Relaxed structures: R-3m Ba2NF(10-14) on Pm-3m SrTiO3(100)

1 cell of Ba2NF(10-14) on 2 of SrTiO3(100), with [1-210] along [010]; the film is strained by −1.9% and −2.6% in the plane and +1.5% along its normal. The learned potential PET-MAD placed the film on the substrate, for up to three pairs of terminations. DFT then relaxed up to 6 Å on each side of the interface, with the rest of the substrate held and the rest of the film rigid, and the same atoms of each slab alone.

The strained slab of R-3m Ba2NF(10-14) alone (16 Ba, 8 F and 8 N atoms), relaxed in r2SCAN+rVV10:
32
Lattice="3.902 0 0 0 7.804 0 0 0 33.6" pbc="T T F"
Ba 0.003 0.148 6.643
Ba 0.002 3.743 6.883
F 1.953 5.864 6.904
N 1.954 1.825 7.052
F 0.003 7.729 9.421
N 0.003 3.893 9.537
Ba 1.953 1.975 9.606
Ba 1.953 5.705 9.666
F 1.953 1.855 12.511
Ba 0.002 3.957 12.463
N 1.954 5.762 12.521
Ba 3.901 7.55 12.531
Ba 1.953 5.878 15.329
Ba 1.95 1.667 15.397
F 0.002 3.776 15.377
N 0.003 7.683 15.387
F 1.953 5.697 18.244
Ba 0.002 7.799 18.195
N 1.954 1.8 18.253
Ba 3.901 3.588 18.264
Ba 1.953 1.916 21.062
N 0.003 3.722 21.12
Ba 1.95 5.509 21.13
F 0.002 7.618 21.11
Ba 3.9 3.746 23.92
Ba 3.896 7.433 24.03
F 1.951 1.703 24.148
N 1.952 5.55 24.056
N 0.002 7.581 26.588
Ba 1.951 5.668 26.722
F 0.005 3.55 26.771
Ba 1.942 1.444 26.993
